Relaxed crystal structures

W2CS2 (P63/mmc), relaxed in r2SCAN:
{"group": "P6_3/mmc", "cell": {"a": 3.05, "c": 18.974}, "sites": [["W", "4f", "1/3", "2/3", 0.6771], ["C", "2c", "1/3", "2/3", 0.25], ["S", "4f", "1/3", "2/3", 0.0921]]}

W2CO2 (P63/mmc), relaxed in r2SCAN:
{"group": "P6_3/mmc", "cell": {"a": 2.87, "c": 15.958}, "sites": [["W", "4f", "1/3", "2/3", 0.6618], ["C", "2c", "1/3", "2/3", 0.25], ["O", "4f", "1/3", "2/3", 0.086]]}

WO2 (P63/mmc), relaxed in r2SCAN:
{"group": "P6_3/mmc", "cell": {"a": 2.816, "c": 10.45}, "sites": [["W", "2c", "1/3", "2/3", 0.25], ["O", "4f", "1/3", "2/3", 0.6328]]}

W2CO2 (P-6m2), relaxed in r2SCAN:
{"group": "P-6m2", "cell": {"a": 2.866, "c": 15.955}, "sites": [["W", "1c", "1/3", "2/3", 0], ["W", "2h", "1/3", "2/3", 0.1775], ["W", "1f", "2/3", "1/3", 0.5], ["C", "2i", "2/3", "1/3", 0.0897], ["O", "2i", "2/3", "1/3", 0.2535], ["O", "2h", "1/3", "2/3", 0.4244]]}

W2CO2 (R-3m), relaxed in r2SCAN:
{"group": "R-3m", "cell": {"a": 2.864, "c": 23.928}, "sites": [["W", "6c", 0, 0, 0.275], ["C", "3a", 0, 0, 0], ["O", "6c", 0, 0, 0.1092]]}

W2CO2 (P3m1), relaxed in r2SCAN:
{"group": "P3m1", "cell": {"a": 2.868, "c": 31.898}, "sites": [["W", "1b", "1/3", "2/3", 0.9563], ["W", "1c", "2/3", "1/3", 0.0437], ["W", "1a", 0, 0, 0.2058], ["W", "1a", 0, 0, 0.294], ["W", "1b", "1/3", "2/3", 0.4558], ["W", "1b", "1/3", "2/3", 0.544], ["W", "1a", 0, 0, 0.706], ["W", "1a", 0, 0, 0.7943], ["C", "1a", 0, 0, 0], ["C", "1c", "2/3", "1/3", 0.2499], ["C", "1a", 0, 0, 0.4999], ["C", "1b", "1/3", "2/3", 0.7501], ["O", "1a", 0, 0, 0.9182], ["O", "1a", 0, 0, 0.0818], ["O", "1c", "2/3", "1/3", 0.1679], ["O", "1c", "2/3", "1/3", 0.332], ["O", "1a", 0, 0, 0.4179], ["O", "1a", 0, 0, 0.582], ["O", "1b", "1/3", "2/3", 0.6681], ["O", "1b", "1/3", "2/3", 0.8322]]}

W2CO2 (P-6m2), relaxed in r2SCAN:
{"group": "P-6m2", "cell": {"a": 2.862, "c": 32.044}, "sites": [["W", "1c", "1/3", "2/3", 0], ["W", "2h", "1/3", "2/3", 0.0891], ["W", "2h", "1/3", "2/3", 0.1775], ["W", "2i", "2/3", "1/3", 0.3384], ["W", "1d", "1/3", "2/3", 0.5], ["C", "2i", "2/3", "1/3", 0.0445], ["C", "2i", "2/3", "1/3", 0.1337], ["O", "2i", "2/3", "1/3", 0.2154], ["O", "2h", "1/3", "2/3", 0.3007], ["O", "2h", "1/3", "2/3", 0.3763], ["O", "2i", "2/3", "1/3", 0.4622]]}

W2BS2 (P63/mmc), relaxed in r2SCAN:
{"group": "P6_3/mmc", "cell": {"a": 3.081, "c": 19.338}, "sites": [["W", "4f", "1/3", "2/3", 0.6749], ["B", "2c", "1/3", "2/3", 0.25], ["S", "4f", "1/3", "2/3", 0.0918]]}

W2CO2 (P-6m2), relaxed in r2SCAN:
{"group": "P-6m2", "cell": {"a": 2.863, "c": 24.558}, "sites": [["W", "2h", "1/3", "2/3", 0.0582], ["W", "2h", "1/3", "2/3", 0.1735], ["W", "2i", "2/3", "1/3", 0.3834], ["C", "1e", "2/3", "1/3", 0], ["C", "2i", "2/3", "1/3", 0.1164], ["O", "2i", "2/3", "1/3", 0.2229], ["O", "2h", "1/3", "2/3", 0.3342], ["O", "2h", "1/3", "2/3", 0.4328]]}
